Relaxed structures: Hf3Zn on amorphous SiO2

The learned potential PET-MAD made the oxide and the electrode by melting and quenching. DFT then relaxed the atoms toward forces of 0.1 eV/Å.

A periodic stack of oxide and electrode (Hf44O68Si34Zn15), relaxed in r2SCAN:
161
Lattice="10.5 0 0 0 10.5 0 0 0 25.6799" pbc="T T T"
O 4.921 0.105 0.017
Si 5.274 1.687 0.016
O 1.641 6.178 0.141
Si 2.053 7.754 0.152
O 6.241 8.35 0.248
O 3.873 2.433 0.272
O 8.253 3.772 0.286
Si 4.795 9.07 0.521
O 8.636 9.574 0.497
Si 2.527 3.065 0.883
O 6.41 2.008 1.134
Si 7.575 8.548 1.153
O 1.563 8.603 1.442
Si 7.743 2.855 1.549
O 8.367 7.141 1.478
O 1.652 2 1.746
O 2.97 4.258 1.873
O 8.875 1.786 2.104
O 4.498 9.164 2.101
O 7.042 9.044 2.599
O 7.313 3.87 2.745
O 10.357 10.02 2.788
Si 1.355 9.301 2.906
Si 8.568 6.796 3.036
Si 9.524 0.838 3.276
Si 1.768 1.644 3.327
Si 5.562 9.225 3.31
O 2.272 0.098 3.35
Si 3.292 4.21 3.458
O 9.522 5.538 3.591
O 4.875 4.149 3.662
O 7.155 6.678 3.829
O 1.8 8.125 3.939
O 5.727 0.155 4.002
O 2.654 2.8 4.027
O 9.465 7.849 3.967
O 0.259 1.68 4.065
Si 6.38 3.788 4.088
O 2.667 5.556 4.064
O 8.402 0.511 4.392
O 4.991 8.219 4.399
O 6.551 2.353 4.718
Si 6.875 0.821 4.921
Si 9.892 6.539 4.876
Si 2.234 6.876 4.892
O 6.785 4.705 5.346
Si 7.11 6.262 5.415
O 0.801 6.459 5.604
O 8.68 6.403 6.006
O 3.347 7.165 6.01
Si 4.752 8.096 6.061
O 6.08 7.068 6.322
O 6.643 0.396 6.458
Hf 0.189 1.539 6.559
Zn 10.39 9.307 7.421
Zn 9.166 3.578 7.594
Hf 4.82 10.413 7.582
Zn 1.012 3.936 7.849
Zn 2.014 10.234 7.839
Zn 2.671 2.07 7.879
Hf 9.671 6.496 8.137
Hf 7.524 1.517 8.158
Zn 3.842 4.585 8.44
Zn 6.133 7.284 8.999
Hf 3.339 8.072 8.974
Hf 8.306 9.279 9.077
Hf 7.02 4.43 9.227
Zn 1.647 5.915 9.414
Hf 10.222 1.16 9.503
Hf 4.997 2.216 9.588
Hf 0.469 8.461 10.226
Hf 2.188 3.308 10.375
Hf 9.743 4.345 10.367
Hf 5.583 9.717 10.418
Hf 2.76 0.288 10.629
Hf 4.507 5.749 10.768
Hf 8.362 6.894 10.793
Hf 7.571 1.915 11.121
Hf 8.823 9.921 11.921
Hf 0.079 2.123 12.173
Hf 7.001 4.575 12.175
Hf 3.407 8.209 12.152
Hf 4.452 2.927 12.296
Hf 1.428 5.84 12.253
Hf 6.322 7.763 12.745
Hf 5.064 0.015 13.272
Zn 2.458 1.249 13.299
Zn 9.191 7.384 13.434
Hf 0.86 9.243 13.392
Hf 9.533 4.53 13.695
Hf 4.156 5.567 13.73
Hf 7.5 2.286 14.245
Hf 1.836 3.752 14.692
Hf 7.862 9.654 14.726
Hf 10.269 1.188 14.775
Hf 2.027 7.007 15.032
Hf 6.921 5.74 15.148
Hf 4.621 2.441 15.201
Hf 4.929 8.088 15.307
Hf 2.709 10.456 15.662
Hf 9.799 6.427 15.911
Zn 5.672 0.122 16.259
Hf 10.412 9.13 16.36
Hf 9.701 3.529 16.644
Hf 4.292 5.124 16.768
Zn 6.641 3.337 16.86
Hf 7.552 8.034 17.036
Hf 8.191 1.027 17.065
Zn 1.52 5.188 17.175
Zn 0.518 1.199 17.411
Hf 2.749 2.57 17.352
Zn 7.773 5.329 17.769
O 4.546 4.951 19.5
O 3.093 10.052 19.52
O 3.237 2.373 19.566
O 7.718 0.736 19.679
O 4.863 7.715 19.712
O 9.824 9.483 19.988
O 5.713 2.648 20.11
Si 4.33 3.474 20.224
Si 4.348 9.209 20.165
O 5.446 10.42 20.18
Si 2.776 0.952 20.318
Si 6.355 1.226 20.484
Si 4.808 6.271 20.495
O 1.2 1.002 20.623
Si 8.461 10.129 20.651
Si 0.217 10.329 21.108
O 7.372 9.133 21.336
O 6.111 5.824 21.415
O 3.525 6.288 21.499
O 3.609 0.989 21.741
O 3.767 3.757 21.722
O 3.861 8.933 21.701
O 9.355 0.453 21.779
O 6.875 1.428 22.011
O 0.97 9.368 22.152
Si 3.476 5.107 22.619
Si 3.96 10.198 22.704
Si 6.766 9.004 22.866
Si 6.163 6.007 23.072
O 6.082 7.604 23.181
O 5.527 10.061 23.194
O 8.221 3.268 23.359
O 2.067 5.132 23.395
Si 7.254 1.978 23.486
O 4.772 5.322 23.605
O 8.131 9.099 23.726
Si 1.249 9.604 23.727
O 2.763 10.242 23.821
O 7.435 5.545 23.979
O 5.847 2.232 24.27
O 10.053 5 24.44
O 10.488 10.398 24.394
O 8.086 1.017 24.485
Si 8.522 4.413 24.476
O 1.278 8.203 24.487
Si 8.901 10.154 24.681
Si 1.164 5.026 24.756
O 1.552 3.602 25.407
O 3.633 8.114 25.593

A periodic stack of oxide and electrode (Hf44O68Si34Zn15), relaxed in r2SCAN:
161
Lattice="10.5 0 0 0 10.5 0 0 0 26.4559" pbc="T T T"
O 3.657 0.745 0.154
O 2.78 4.083 0.502
O 10.097 8.151 0.765
O 5.16 9.179 0.851
Si 0.581 6.893 1.074
O 10.203 5.525 1.222
Si 6.519 8.407 1.237
O 7.791 9.41 1.306
Si 4.104 10.274 1.342
O 10.005 0.18 1.633
O 1.587 1.887 1.758
Si 9.329 9.21 1.754
Si 2.418 3.298 1.904
O 2.787 9.505 1.87
O 9.746 2.941 2.101
Si 0.081 1.536 2.286
Si 10.342 4.433 2.41
O 1.381 7.355 2.422
O 4.858 0.636 2.483
O 1.429 4.271 2.734
O 6.327 7.69 2.678
O 3.692 2.952 2.827
Si 2.535 8.344 2.976
O 3.83 7.437 3.215
O 9.331 8.588 3.247
Si 4.499 1.756 3.576
O 9.666 5.155 3.635
O 0.057 1.211 3.891
Si 5.267 7.615 3.961
O 5.843 2.469 4.132
O 2.207 9.184 4.346
O 7.385 4.687 4.707
O 3.698 0.979 4.774
Si 8.941 8.508 4.825
O 5.592 6.418 4.944
O 5.127 8.93 4.949
Si 8.877 5.328 4.997
Si 6.464 3.462 5.228
O 7.528 9.146 5.184
O 8.958 6.932 5.308
Si 0 0.594 5.367
Si 2.819 10.253 5.403
O 10.002 9.57 5.5
O 1.507 0.586 6.021
O 9.536 4.333 6.084
O 7.464 2.608 6.219
O 5.3 3.973 6.276
Si 6.265 8.955 6.296
O 9.885 1.694 6.418
O 3.302 9.557 6.802
Hf 6.023 6.051 6.911
Si 8.973 3.05 6.964
Hf 3.517 4.247 7.697
Hf 3.839 7.572 7.822
Hf 6.35 3.128 8.145
Zn 1.415 6.295 8.115
Hf 4.563 0.208 8.221
Hf 0.885 1.674 8.167
Hf 1.694 9.285 8.584
Hf 6.638 8.358 8.887
Zn 7.732 5.375 9.108
Zn 8.93 3.028 9.273
Zn 1.026 4.121 9.308
Zn 9.565 10.038 9.271
Zn 4.316 2.679 9.784
Hf 4.847 5.684 9.893
Hf 7.058 0.829 9.964
Hf 9.786 7.272 9.979
Zn 2.587 0.88 10.276
Hf 4.055 8.77 10.442
Hf 2.051 6.363 10.9
Hf 10.291 1.523 11.089
Hf 6.826 3.538 11.352
Hf 9.957 4.481 11.498
Hf 7.307 6.452 11.579
Hf 1.139 9.307 11.57
Hf 8.327 9.193 11.679
Hf 2.504 3.412 11.834
Hf 4.887 1.137 12.066
Hf 5.521 8.562 12.882
Hf 7.888 1.29 12.969
Hf 4.382 5.618 13.034
Hf 10.034 7.077 13.102
Zn 2.58 7.716 13.292
Zn 10.162 10.202 13.629
Hf 0.641 2.228 13.889
Hf 2.929 10.391 14.049
Hf 5.947 3.162 14.274
Hf 8.955 3.943 14.284
Hf 1.564 5.19 14.488
Hf 6.786 6.166 14.704
Hf 5.712 0.198 15.015
Hf 8.162 8.806 14.961
Hf 3.1 2.671 15.15
Hf 4.368 7.946 15.498
Hf 0.926 8.652 15.516
Hf 8.69 1.173 15.862
Zn 1.047 0.801 16.249
Hf 4.527 5.029 16.269
Hf 9.599 6.346 16.259
Hf 7.45 4.026 16.723
Hf 0.19 3.448 16.762
Zn 5.205 2.138 16.95
Hf 3.432 10.192 17.092
Zn 1.93 5.761 17.151
Zn 6.379 9.53 17.374
Hf 6.623 6.806 17.745
Hf 9.154 9.023 17.653
Zn 3.718 7.299 18.054
Zn 1.418 8.063 18.074
O 0.342 3.361 19.095
O 2.606 2.192 19.947
O 6.316 5.931 19.99
O 5.127 1.166 20.176
Si 1.028 2.279 20.222
O 0.368 0.81 20.415
O 8.772 4.426 20.389
Si 10.39 4.41 20.374
O 4.63 3.878 20.517
O 0.066 8.577 20.468
Si 4.067 2.377 20.606
O 0.403 5.903 20.786
Si 7.716 5.554 20.866
Si 5.368 5.133 21.198
O 8.525 6.913 21.17
Si 10.124 7.231 21.312
Si 0.272 9.977 21.339
O 0.619 3.35 21.403
Si 5.044 0.56 21.714
O 4.262 9.649 21.849
O 6.773 4.858 22.021
O 4.032 1.812 22.162
O 4.341 5.877 22.173
O 1.631 9.835 22.209
O 9.415 9.938 22.268
O 6.407 0.553 22.576
O 10.328 7.634 22.899
Si 3.027 9.353 22.879
O 3 7.788 23.271
Si 9.379 8.839 23.517
O 0.045 1.831 23.577
Si 4.051 6.597 23.614
O 8.023 8.064 23.947
O 5.46 7.226 24.125
Si 6.517 0.646 24.207
O 3.325 10.182 24.227
O 7.996 1.226 24.591
Si 9.612 0.987 24.681
O 5.232 1.518 24.708
O 2.516 2.09 24.74
O 3.387 5.551 24.682
O 9.854 9.856 24.714
Si 0.964 2.538 24.785
Si 6.64 8.092 24.822
O 6.29 9.676 24.836
Si 3.698 1.031 25.034
O 1.078 4.155 24.98
Si 2.228 5.067 25.743
O 10.442 1.783 25.886
O 1.621 6.465 26.339
O 6.806 7.519 26.338

A periodic stack of oxide and electrode (Hf44O68Si34Zn15), relaxed in r2SCAN:
161
Lattice="10.5 0 0 0 10.5 0 0 0 27.0589" pbc="T T T"
Si 3.171 5.297 0.165
O 0.784 2.012 0.428
Si 1.714 9.486 0.402
O 1.619 5.413 0.649
Si 0.507 6.602 0.663
O 1.245 8.017 0.799
O 4.02 4.421 1.248
Si 4.127 2.789 1.305
O 6.511 8.499 1.261
O 1.74 10.428 1.712
Si 1.389 1.509 1.865
O 9.96 6.559 1.877
O 5.421 2.169 2.036
O 2.794 2.281 2.089
O 7.253 0.219 2.521
Si 6.991 9.1 2.69
O 0.293 1.705 3.037
Si 6.416 1.493 3.117
O 8.375 8.328 3.148
Si 9.52 7.159 3.316
O 7.304 2.706 3.735
O 5.708 8.943 3.7
O 8.917 5.873 4.083
O 0.375 7.567 4.165
O 5.631 0.892 4.403
Si 0.046 2.119 4.601
O 0.113 3.749 4.606
O 4.632 4.419 4.702
Si 5.06 9.932 4.851
O 3.436 10.259 4.961
O 2.517 6.085 5.149
Si 9.634 4.922 5.181
O 9.068 1.771 5.277
Si 7.749 2.81 5.306
O 1.276 1.405 5.381
Si 1.137 6.936 5.491
Si 4.021 5.674 5.6
Si 2.711 0.883 5.923
O 8.38 4.187 5.876
O 4.921 6.944 5.931
O 3.719 2.166 6.049
Si 4.788 3.356 5.97
O 0.069 5.856 6.114
O 6.316 2.805 6.161
O 5.528 9.398 6.299
O 1.494 8.05 6.572
O 4.163 4.61 6.977
Si 5.032 8.056 7.287
O 2.495 0.258 7.419
Hf 2.505 8.75 8.107
Zn 1.017 3.743 8.58
Zn 5.16 0.017 8.866
Hf 3.622 5.619 8.927
Zn 7.375 2.456 9.193
Hf 2.199 1.198 9.416
Zn 0.908 6.385 9.533
Zn 6.476 5.11 9.848
Hf 5.56 7.851 9.997
Hf 10.018 1.838 10.055
Hf 4.629 2.827 10.107
Zn 8.388 7.323 10.18
Hf 7.612 10.338 10.292
Hf 9.128 4.662 10.414
Hf 0.209 9.518 10.772
Hf 1.866 4.069 11.025
Hf 2.77 7.806 11.073
Hf 4.144 10.489 11.314
Hf 4.514 5.399 11.744
Hf 7.057 2.785 11.877
Hf 10.47 6.57 12.191
Hf 1.576 1.225 12.502
Hf 8.011 8.503 12.612
Hf 9.126 0.758 12.758
Zn 6.308 0.285 12.965
Hf 4.191 2.693 13.009
Hf 7.555 5.62 12.966
Hf 5.015 7.936 13.186
Hf 9.908 3.8 13.256
Hf 1.368 8.803 13.562
Hf 2.488 5.85 14.116
Hf 3.822 10.445 14.409
Hf 9.947 6.459 15.041
Hf 6.608 2.253 15.051
Hf 5.301 5.018 15.177
Hf 9.419 9.479 15.165
Zn 7.169 7.089 15.308
Zn 9.372 1.949 15.412
Hf 1.287 0.82 15.606
Zn 0.89 3.966 15.604
Hf 6.614 9.682 15.577
Hf 3.494 2.787 15.942
Hf 8.295 4.392 16.121
Hf 4.174 8.08 16.249
Hf 1.274 8.201 16.559
Zn 5.128 0.82 16.975
Hf 3.032 5.474 17.152
Zn 0.198 5.683 17.635
Hf 8.485 8.144 17.631
Hf 7.976 0.951 17.665
Hf 5.906 3.379 17.836
Zn 10.474 10.244 17.805
Hf 0.202 2.698 17.933
Hf 2.824 10.478 17.999
Hf 5.871 6.481 18.089
Zn 2.974 2.852 18.555
Zn 8.353 5.284 18.639
Hf 5.771 9.354 18.893
Hf 3.207 7.755 18.953
O 6.728 1.905 19.393
Si 9.822 0.903 19.933
O 10.469 2.555 20.18
O 0.503 10.452 20.676
O 0.887 7.64 20.752
Si 7.001 1.317 20.871
O 8.571 0.949 21.037
O 1.185 4.849 21.005
O 6.088 10.362 21.002
Si 0.368 3.487 21.444
Si 0.583 9.088 21.536
Si 1.239 6.324 21.693
O 6.562 2.19 22.19
O 2.731 6.7 22.247
O 9.621 8.919 22.181
O 9.576 4.017 22.316
O 4.456 8.675 22.392
O 1.237 2.569 22.467
Si 5.731 9.648 22.484
O 1.824 9.148 22.611
O 0.195 6.294 22.936
O 7.061 8.834 22.912
Si 3.046 8.127 22.991
Si 8.603 9.063 23.398
O 5.358 0.353 23.504
Si 9.972 4.982 23.58
Si 5.999 1.851 23.691
O 8.695 0.016 24.086
Si 1.183 2.699 24.085
O 4.991 2.983 24.244
O 0.608 4.183 24.431
O 8.73 5.44 24.506
O 9.047 8.019 24.521
O 3.131 7.901 24.585
O 2.606 2.352 24.706
O 0.222 1.646 24.805
O 7.044 1.743 24.921
Si 7.99 0.55 25.447
Si 3.856 3.065 25.401
Si 8.866 6.753 25.474
O 3.411 4.574 25.782
O 5.391 8.278 25.838
Si 3.824 8.074 26.042
O 7.325 9.799 26.192
Si 0.076 1.132 26.322
O 10.195 6.503 26.338
O 7.614 7.081 26.431
O 0.666 10.124 26.403
O 8.987 1.153 26.559
Si 6.725 8.412 26.727
O 4.21 2.305 26.798
O 3.178 9.36 26.782
O 3.691 6.8 27.021

A periodic stack of oxide and electrode (Hf44O68Si34Zn15), relaxed in r2SCAN:
161
Lattice="10.5 0 0 0 10.5 0 0 0 26.0755" pbc="T T T"
Si 1.687 2.644 0.396
O 3.79 9.041 0.517
Si 7.765 4.384 0.598
O 6.46 5.334 0.644
Si 4.961 5.729 1.108
O 0.375 3.102 1.229
O 9.074 5.074 1.244
O 8.548 9.224 1.235
O 2.987 2.597 1.324
O 7.528 3.026 1.445
O 1.089 5.563 1.84
O 4.923 7.144 1.89
Si 10.395 4.471 1.963
Si 3.842 8.345 2.01
O 4.414 4.627 2.131
O 2.389 7.769 2.432
O 5.321 2.179 2.464
Si 4.001 3.111 2.463
O 10.238 7.664 2.62
Si 9.354 9.014 2.62
Si 1.127 6.856 2.832
Si 6.81 2.675 2.851
O 10.4 10.225 2.869
O 4.282 9.42 3.119
O 10.128 4.256 3.554
O 7.631 1.529 3.661
O 6.722 3.995 3.831
O 8.243 9.102 3.769
O 1.225 1.68 3.855
O 3.371 3.107 3.936
Si 0.38 0.374 4.259
O 1.176 6.226 4.338
Si 4.769 9.539 4.664
Si 2.205 2.501 4.859
Si 0.386 4.885 4.872
O 5.979 8.495 4.888
O 5.16 0.586 4.953
Si 7.588 8.375 5.046
O 8.206 6.894 5.07
O 9.65 0.79 5.218
Si 8.26 1.531 5.174
O 1.221 9.874 5.208
O 1.401 3.767 5.479
Si 6.911 3.874 5.452
O 8.336 3.077 5.635
O 3.605 9.286 5.749
O 2.726 1.415 5.949
O 5.667 2.97 6.001
O 9.885 5.276 6.074
O 7.261 0.932 6.311
Si 5.691 1.371 6.258
Si 2.402 10.279 6.316
O 7.09 5.15 6.382
Si 8.483 6.065 6.487
O 8.018 9.013 6.461
O 5.117 1.006 7.733
Zn 0.31 6.748 8.291
Hf 8.315 8.402 8.267
Hf 0.842 9.44 8.559
Hf 3.54 0.185 9.001
Zn 8.62 5.725 9.121
Zn 5.555 8.644 9.328
Hf 6.435 0.744 9.419
Zn 0.904 1.548 9.425
Hf 8.914 2.749 9.453
Zn 3.705 4.563 9.544
Hf 2.91 7.602 9.737
Hf 0.873 4.509 10.065
Hf 5.921 6.006 10.254
Zn 2.842 2.486 10.502
Hf 9.18 10.486 10.528
Hf 0.126 7.378 10.897
Hf 7.645 8.049 11.111
Hf 1.765 10.029 11.392
Zn 4.374 0.785 11.647
Hf 8.603 4.843 11.654
Zn 7.674 2.163 11.79
Hf 5.34 3.4 11.772
Hf 10.418 2.365 12.017
Hf 3.462 5.646 12.066
Hf 4.685 8.391 12.078
Zn 6.695 10.447 12.189
Zn 0.807 5.039 12.771
Hf 9.428 8.942 13.14
Hf 2.657 2.694 13.234
Hf 6.564 6.233 13.293
Hf 1.835 7.867 13.495
Zn 8.563 1.018 13.875
Hf 0.865 0.414 14.234
Hf 3.523 10.177 14.293
Hf 5.604 1.624 14.374
Hf 9.438 6.073 14.501
Hf 6.71 9.027 14.689
Hf 7.638 3.686 14.764
Hf 4.58 4.403 14.906
Hf 0.089 3.131 14.971
Hf 4.368 7.449 15.34
Hf 1.865 5.543 15.389
Hf 9.345 8.635 16.012
Hf 2.794 2.104 16.197
Hf 7.876 0.739 16.493
Hf 1.807 8.629 16.487
Hf 7.024 5.889 16.665
Hf 4.944 10.411 16.802
Zn 0.153 0.888 16.991
Hf 5.811 2.933 17.231
Hf 9.2 3.4 17.517
Hf 10.095 6.354 17.51
Zn 1.389 4.159 17.598
Hf 4.09 5.328 17.702
Hf 6.892 8.621 17.651
Zn 2.335 0.213 18.208
Zn 4.12 8.152 18.233
O 8.433 5.314 18.518
O 6.016 4.701 18.626
Si 3.146 2.79 18.67
Hf 10.373 9.205 18.722
Hf 1.914 6.598 19.158
Si 7.284 4.89 19.613
O 2.527 2.767 20.244
O 7.827 3.444 20.189
O 10.403 3.489 20.468
O 1.773 5.347 20.703
O 6.95 5.917 20.829
Si 1.478 3.786 20.933
O 0.189 9.574 21.018
Si 9.051 2.936 21.149
O 9.188 1.311 21.226
O 8.935 7.425 21.286
Si 7.615 6.789 22.029
Si 9.998 8.374 22.01
Si 10.03 0.272 22.095
O 1.462 3.37 22.51
O 8.735 3.4 22.651
O 6.752 8 22.685
O 9.186 9.569 22.807
O 0.469 7.593 23.014
O 0.489 0.884 23.239
O 8.076 5.859 23.253
O 2.569 5.401 23.609
Si 1.416 4.287 23.819
Si 8.839 4.537 23.795
O 10.402 4.865 24.012
Si 6.423 8.76 24.095
O 5.073 9.728 24.1
O 3.423 7.748 24.234
Si 0.605 7.919 24.628
O 1.326 9.368 24.715
Si 0.667 0.334 24.794
O 7.56 9.596 24.825
Si 2.89 6.362 24.85
O 8.107 4.022 25.126
Si 4.391 8.654 25.146
O 1.853 3.622 25.207
O 5.79 7.755 25.231
O 9.631 8.048 25.263
O 1.43 6.806 25.441
O 9.722 0.226 25.491
Si 8.846 9.394 25.748
O 1.575 1.203 25.763
O 3.9 5.771 25.943

A periodic stack of oxide and electrode (Hf44O68Si34Zn15), relaxed in r2SCAN:
161
Lattice="10.5 0 0 0 10.5 0 0 0 26.2265" pbc="T T T"
Si 1.33 0.696 0.135
O 6.249 4.705 0.233
Si 1.322 6.338 0.483
O 2.012 2.115 0.635
Si 1.021 3.412 0.801
O 8.407 9.555 0.864
O 5.333 8.249 1.112
O 1.46 4.898 1.229
O 1.584 10.075 1.276
O 1.03 7.512 1.57
Si 6.135 5.355 1.691
O 7.365 6.485 1.833
O 10.426 3.011 1.935
O 4.671 5.972 2.023
O 6.782 0.407 2.283
Si 1.719 8.803 2.288
Si 4.655 7.574 2.413
Si 8.187 10.053 2.37
O 3.219 8.286 2.64
O 9.564 0.347 2.766
O 6.763 4.506 2.97
O 9.426 5.186 2.991
Si 7.923 5.68 3.155
Si 10.121 3.778 3.326
O 7.917 8.925 3.512
Si 6.14 0.794 3.71
O 5.165 2.083 3.668
O 5.553 7.676 3.748
O 1.006 9.361 3.656
Si 0.247 0.293 3.909
O 1.36 1.501 3.997
O 0.937 4.077 4.19
O 9.168 2.892 4.263
O 7.816 6.559 4.505
Si 6.973 8.002 4.481
O 5.373 10.127 4.546
O 7.424 1.058 4.615
Si 1.694 2.846 4.929
O 3.223 3.428 4.852
Si 4.492 2.484 5.095
Si 8.737 1.683 5.234
O 9.89 0.516 5.297
O 3.841 1.184 5.81
O 6.877 8.345 6.04
O 5.628 3.048 6.126
Si 4.779 10.348 6.109
O 1.215 2.621 6.449
O 8.241 2.269 6.647
Zn 8.907 6.383 6.771
O 6.105 0.603 6.976
Si 6.67 2.241 7.207
Zn 1.38 9.743 7.327
Zn 3.73 8.865 7.533
Hf 4.101 6.099 7.747
Zn 6.863 5.083 7.888
Hf 6.475 7.887 7.995
Zn 9.465 8.737 8.179
Hf 1.167 2.452 8.414
Hf 1.228 7.066 8.373
Hf 4.538 3.046 8.982
Hf 5.95 0.301 9.133
Zn 3.157 0.523 9.085
Zn 8.928 0.616 9.212
Hf 8.889 6.158 9.419
Hf 7.575 3.032 9.656
Hf 0.845 9.894 9.908
Hf 2.724 4.963 9.993
Hf 3.637 7.952 10.087
Hf 5.906 5.702 10.325
Zn 0.098 4.346 10.361
Hf 8.07 8.89 10.52
Zn 10.094 2.06 10.899
Hf 0.746 7.111 11.339
Zn 4.238 0.092 11.401
Hf 2.413 2.208 11.41
Hf 5.382 2.839 11.752
Hf 7.643 1.012 12.07
Hf 8.476 3.948 12.303
Zn 8.342 6.75 12.352
Hf 5.688 8.155 12.362
Hf 3.538 6.095 12.466
Hf 0.106 0.038 12.65
Hf 2.613 9.029 13.132
Hf 1.046 4.385 13.213
Zn 6.121 5.368 13.217
Hf 8.212 9.183 13.796
Zn 3.844 3.74 13.919
Hf 5.339 0.152 13.978
Hf 0.161 7.154 14.316
Hf 2.453 1.469 14.523
Hf 9.739 2.17 14.637
Hf 6.751 2.627 14.567
Hf 8.225 5.44 15.084
Hf 2.828 6.58 15.2
Hf 5.878 7.825 15.439
Hf 0.358 9.928 15.524
Hf 5.418 4.899 15.866
Hf 7.657 0.269 16.237
Hf 3.269 9.527 16.181
Hf 0.303 4.661 16.265
Zn 8.81 8.082 16.383
Zn 2.903 3.863 16.531
Hf 4.896 1.554 16.671
Hf 1.106 1.843 17.236
Hf 8.173 3.332 17.178
Hf 0.946 7.418 17.442
Hf 4.15 6.913 17.703
Hf 7.176 6.371 17.756
Hf 5.627 9.351 18.012
Si 0.402 4.057 18.756
O 7.728 4.681 18.909
O 2.362 7.027 18.957
O 1.442 2.666 19.323
O 9.931 4.039 20.166
Si 8.502 4.793 20.34
O 8.804 6.382 20.638
Si 2.391 6.995 20.574
O 2.693 0.734 20.773
Si 1.666 2.025 20.812
O 3.292 5.701 21.025
O 2.959 8.471 21.02
O 9.794 8.822 20.965
O 0.217 1.24 21.075
O 0.905 6.758 21.144
O 7.53 4.173 21.481
Si 9.902 7.258 21.472
Si 2.607 9.897 21.713
Si 10.223 10.267 21.659
O 2.323 3.247 21.758
O 4.912 3.799 22.083
Si 3.412 4.475 22.112
O 8.817 0.102 22.371
O 1.11 9.803 22.38
Si 6.471 3.539 22.534
O 6.887 1.955 22.741
O 9.671 6.893 23.035
O 3.585 10.16 22.969
Si 8.172 1.179 23.375
O 3.191 5.301 23.542
O 9.357 2.243 23.738
O 6.651 4.236 23.967
O 2.616 7.997 24.008
Si 3.053 9.551 24.375
Si 3.347 6.61 24.517
Si 9.474 6.916 24.645
O 7.883 0.373 24.76
O 4.893 6.996 24.85
O 9.275 8.502 24.933
O 1.941 0.046 25.007
O 8.288 5.896 25.099
O 6.769 8.632 25.207
Si 9.66 2.508 25.306
Si 7.421 4.541 25.342
O 4.272 9.507 25.415
O 0.35 3.573 25.547
O 0.252 6.438 25.509
Si 8.107 9.446 25.52
Si 5.312 8.311 25.731
O 8.311 3.259 25.846
O 10.267 1.128 26.005
O 2.764 6.413 26.004
